Relaxed structures: Pnma TiSi(001) on Fd-3m Bi2Ru2O7(111)

2 cells of TiSi(001) on 1 of Bi2Ru2O7(111), with [1-10] along [10-1]; the film is strained by +0.1% and −3.3% in the plane and +0.7% along its normal. The learned potential PET-MAD placed the film on the substrate, for up to three pairs of terminations. DFT then relaxed up to 6 Å on each side of the interface, with the rest of the substrate held and the rest of the film rigid, and the same atoms of each slab alone.

The strained slab of Pnma TiSi(001) alone (20 Si and 20 Ti atoms), relaxed in r2SCAN+rVV10:
40
Lattice="7.2593 0 0 -3.6296 6.2867 0 0 0 25.6" pbc="T T F"
Si 1.112 0.641 7.187
Si -0.703 3.784 7.187
Ti 6.021 1.378 7.291
Ti 4.206 4.522 7.291
Si 3.765 2.171 8.16
Si 1.95 5.314 8.16
Ti 1.282 2.834 8.43
Ti -0.533 5.977 8.43
Ti 0.342 0.19 9.692
Si 5.151 0.872 9.714
Ti -1.472 3.333 9.692
Si 3.336 4.016 9.714
Si 0.622 2.448 10.843
Si -1.192 5.591 10.843
Ti 3.071 1.765 10.863
Ti 1.256 4.908 10.863
Ti 5.845 1.274 12.172
Ti 4.03 4.418 12.172
Si 1.035 0.591 12.262
Si -0.78 3.734 12.262
Si 3.756 2.163 13.337
Si 1.941 5.306 13.337
Ti 1.318 2.856 13.408
Ti -0.497 5.999 13.408
Ti 0.333 0.188 14.701
Si 5.157 0.878 14.745
Ti -1.482 3.332 14.701
Si 3.342 4.021 14.745
Si 0.607 2.442 15.845
Si -1.208 5.585 15.845
Ti 3.052 1.756 15.88
Ti 1.238 4.899 15.88
Ti 5.837 1.27 17.163
Ti 4.023 4.414 17.163
Si 1.015 0.585 17.4
Si -0.8 3.728 17.4
Ti 1.474 2.945 18.256
Ti -0.341 6.088 18.256
Si 3.828 2.207 18.355
Si 2.013 5.35 18.355

The interface (8 Bi, 28 O, 8 Ru, 20 Si and 20 Ti atoms), relaxed in r2SCAN+rVV10:
84
Lattice="7.2593 0 0 -3.6296 6.2867 0 0 0 38.4" pbc="T T F"
O 5.033 1.269 7.608
O 2.199 1.258 7.68
O 0.179 4.093 7.742
O 3.65 3.831 7.832
Bi 0.355 2.033 8.468
Ru 3.763 1.996 8.586
Bi -1.75 4.957 8.711
Bi 1.903 5.022 8.702
O -3.47 6.219 9.414
O 2.077 2.939 9.681
O 5.077 2.94 9.738
O 3.639 0.505 9.783
O -1.434 5.004 11.123
O -0.003 2.451 11.245
O 1.457 5.019 11.155
Ru 3.637 0 11.62
Bi 0.03 0.156 11.577
Ru 5.424 3.129 11.657
Ru 1.812 3.15 11.667
O 2.121 1.221 12.123
O 5.122 1.224 12.147
O 3.622 3.689 12.086
O -1.445 3.355 13.586
O 1.44 3.43 13.551
O -0.045 5.872 13.559
O -3.591 6.274 13.917
Bi 1.907 0.926 14.613
Ru 0.016 4.2 14.622
Bi 3.562 4.182 14.585
Bi 5.529 1.115 14.661
O 3.667 2.076 15.507
O -1.47 5.13 15.589
O 1.519 5.111 15.577
O -0.019 2.518 15.662
O 3.644 4.582 16.889
O 1.489 0.89 17.062
O 5.799 0.89 17.064
Bi 3.632 2.03 17.636
Ru 0.013 2.102 17.608
Ru -1.916 5.29 17.58
Ru 1.94 5.287 17.566
O -1.595 3.297 17.731
O 1.617 3.3 17.724
O 0.012 5.994 17.881
Si 3.634 5.347 19.371
Si 0.007 5.403 19.466
Ti -1.687 3.545 19.587
Ti 1.702 3.547 19.586
Si 0.008 1.967 20.549
Si 3.635 2.025 20.613
Ti 1.796 0.223 20.772
Ti 5.478 0.222 20.776
Ti 0.002 4.383 21.935
Ti 3.632 4.372 21.957
Si 1.811 2.58 22.079
Si 5.456 2.58 22.078
Ti 0.003 1.209 23.226
Ti 3.633 1.212 23.222
Si -1.811 5.712 23.17
Si 1.818 5.712 23.171
Ti -1.809 3.374 24.518
Ti 1.819 3.375 24.519
Si 0.005 5.144 24.597
Si 3.634 5.144 24.597
Ti 1.814 0.235 25.744
Ti 5.444 0.235 25.744
Si 0.004 2 25.672
Si 3.633 2 25.672
Ti 0.002 4.335 27.036
Ti 3.632 4.335 27.036
Si 1.817 2.571 27.08
Si 5.447 2.571 27.08
Ti 0.004 1.187 28.216
Ti 3.634 1.187 28.216
Si -1.813 5.699 28.18
Si 1.817 5.699 28.18
Ti -1.812 3.356 29.498
Ti 1.817 3.356 29.498
Si 0 5.124 29.735
Si 3.63 5.124 29.735
Ti 1.815 0.415 30.591
Ti 5.445 0.415 30.591
Si 0.002 2.084 30.69
Si 3.631 2.084 30.69
